Relaxed structures from a DFT study of the aqueous cleavage of the Si-N bond of Si(NH2)3-N(CH3)2 (a cluster model of SiCN) by F⁻; 3 further explicit waters

They can include metastable forms and fragments. Learned potentials proposed many of the starting structures.

The reactants' complex (2 C, 1 F, 18 H, 4 N, 3 O and 1 Si atoms, charge -1, singlet), relaxed in B3LYP-D4 in a continuum of water:
29
pbc="F F F"
C -0.13 -1.278 -2.199
N -0.36 -0.927 -0.793
C -1.456 -1.717 -0.224
Si 1.045 -0.655 0.202
N 0.616 -0.267 1.826
N 1.962 -2.11 0.25
N 1.811 0.759 -0.456
F -1.651 3.095 0.769
O -1.991 0.986 2.28
O -1.624 1.574 -1.379
O 0.972 3.146 0.947
H 0.134 -2.346 -2.325
H -1.043 -1.088 -2.79
H 0.681 -0.673 -2.629
H -1.255 -2.805 -0.272
H -1.625 -1.443 0.826
H -2.389 -1.523 -0.78
H 1.006 0.59 2.216
H 0.636 -1.007 2.526
H 2.758 -2.194 0.881
H 2.145 -2.618 -0.614
H 2.826 0.809 -0.368
H 1.56 1.023 -1.409
H -1.896 1.806 1.724
H -1.163 0.487 2.097
H -1.643 2.155 -0.575
H -1.158 0.751 -1.091
H 1.253 2.328 0.47
H -0.02 3.141 0.885

The products' complex (2 C, 1 F, 18 H, 4 N, 3 O and 1 Si atoms, charge -1, singlet), relaxed in B3LYP-D4 in a continuum of water:
29
pbc="F F F"
C -1.941 -2.347 -0.595
N -1.393 -1.375 0.342
C -1.447 -1.808 1.733
Si 1.602 1.162 -0.437
N 2.923 2.208 0.038
N 1.597 -0.518 0.086
N 0.796 1.578 1.489
F 2.424 0.728 -1.91
O -0.524 0.567 -3.256
O 0.259 1.763 -1.11
O -2.12 1.262 -0.062
H -3.019 -2.489 -0.409
H -1.455 -3.342 -0.523
H -1.82 -1.978 -1.626
H -0.965 -1.055 2.376
H -2.496 -1.913 2.059
H -0.944 -2.782 1.905
H 3.545 2.528 -0.7
H 2.777 2.953 0.714
H 2.216 -1.142 -0.426
H 1.654 -0.736 1.078
H 1.41 1.365 2.279
H 0.546 2.567 1.56
H -1.225 1.518 -0.446
H -0.413 -1.172 0.099
H -0.178 1.036 -2.409
H -1.981 0.285 0.116
H 0.242 0.081 -3.592
H -0.071 1.055 1.627

An intermediate (2 C, 1 F, 18 H, 4 N, 3 O and 1 Si atoms, charge -1, singlet), relaxed in B3LYP-D4 in a continuum of water:
29
pbc="F F F"
C 0.855 0.619 -1.684
N 0.787 -0.183 -0.458
C 2.157 -0.512 -0.066
Si -0.382 0.443 0.888
N -1.761 0.493 -0.222
N 0.509 1.952 1.113
N -0.178 -0.996 1.893
F -1.516 1.047 2.154
O -0.132 -2.48 -1.46
O -1.341 3.268 -0.658
O -1.783 -2.997 0.74
H 1.385 0.06 -2.479
H 1.406 1.571 -1.541
H -0.144 0.866 -2.061
H 2.193 -1.174 0.809
H 2.764 0.387 0.176
H 2.678 -1.033 -0.889
H -2.666 0.406 0.234
H -1.324 -2.949 -0.128
H -1.736 -0.135 -1.022
H 0.411 2.426 2.007
H 0.677 -1.541 1.816
H -0.398 -0.871 2.879
H -0.556 -2.228 -2.293
H 1.48 1.991 0.81
H -1.306 -2.279 1.242
H -0.577 3.094 -0.054
H -1.694 2.342 -0.701
H 0.192 -1.585 -1.043

An intermediate (2 C, 1 F, 18 H, 4 N, 3 O and 1 Si atoms, charge -1, singlet), relaxed in B3LYP-D4 in a continuum of water:
29
pbc="F F F"
C -1.084 -1.617 0.38
N 0.063 -0.782 -0.05
C 1.101 -1.647 -0.652
Si 0.669 0.578 1.38
N 0.861 -0.722 2.514
N -0.856 1.372 1.157
N 2.012 1.076 0.348
F 1.105 1.742 2.596
O 0.947 2.335 -1.963
O -3.398 0.673 -1.271
O -1.022 0.596 -2.276
H -0.744 -2.403 1.067
H -1.83 -0.998 0.892
H -1.548 -2.096 -0.496
H 1.643 -2.202 0.127
H 1.813 -1.044 -1.23
H 0.637 -2.37 -1.341
H 0.967 -1.69 2.23
H 1.395 -0.538 3.359
H -0.974 2.299 1.553
H -1.443 1.25 0.338
H -3.377 0.064 -0.52
H 2.666 1.695 0.825
H 0.196 1.69 -2.145
H -2.461 0.613 -1.683
H -0.953 0.013 -3.045
H 1.356 1.962 -1.139
H 2.56 0.353 -0.112
H -0.301 -0.2 -0.844

A reactant or product on its own (2 C, 12 H, 4 N and 1 Si atoms, singlet), relaxed in B3LYP-D4 in a continuum of water:
19
pbc="F F F"
C -1.256 0.405 1.543
N -0.023 0.363 0.769
C 1.153 0.417 1.625
Si 0.029 -0.207 -0.862
N -1.438 0.352 -1.575
N 1.564 0.3 -1.463
N 0.012 -1.897 -1.226
H -2.136 0.36 0.888
H -1.323 -0.439 2.261
H -1.317 1.338 2.135
H 2.076 0.389 1.033
H 1.16 1.347 2.225
H 1.183 -0.43 2.341
H -1.742 1.312 -1.429
H -1.671 0.048 -2.518
H 1.89 1.249 -1.295
H 1.852 -0.014 -2.387
H 0.826 -2.462 -0.997
H -0.84 -2.43 -1.067

A reactant or product on its own (2 C, 7 H and 1 N atoms, singlet), relaxed in B3LYP-D4 in a continuum of water:
10
pbc="F F F"
C -1.167 -0.037 0.362
N 0.138 0.612 0.342
C 1.079 -0.021 -0.574
H -1.655 0.072 -0.621
H -1.117 -1.124 0.589
H -1.814 0.441 1.115
H 0.531 0.609 1.284
H 0.723 0.087 -1.612
H 1.218 -1.107 -0.383
H 2.063 0.468 -0.502
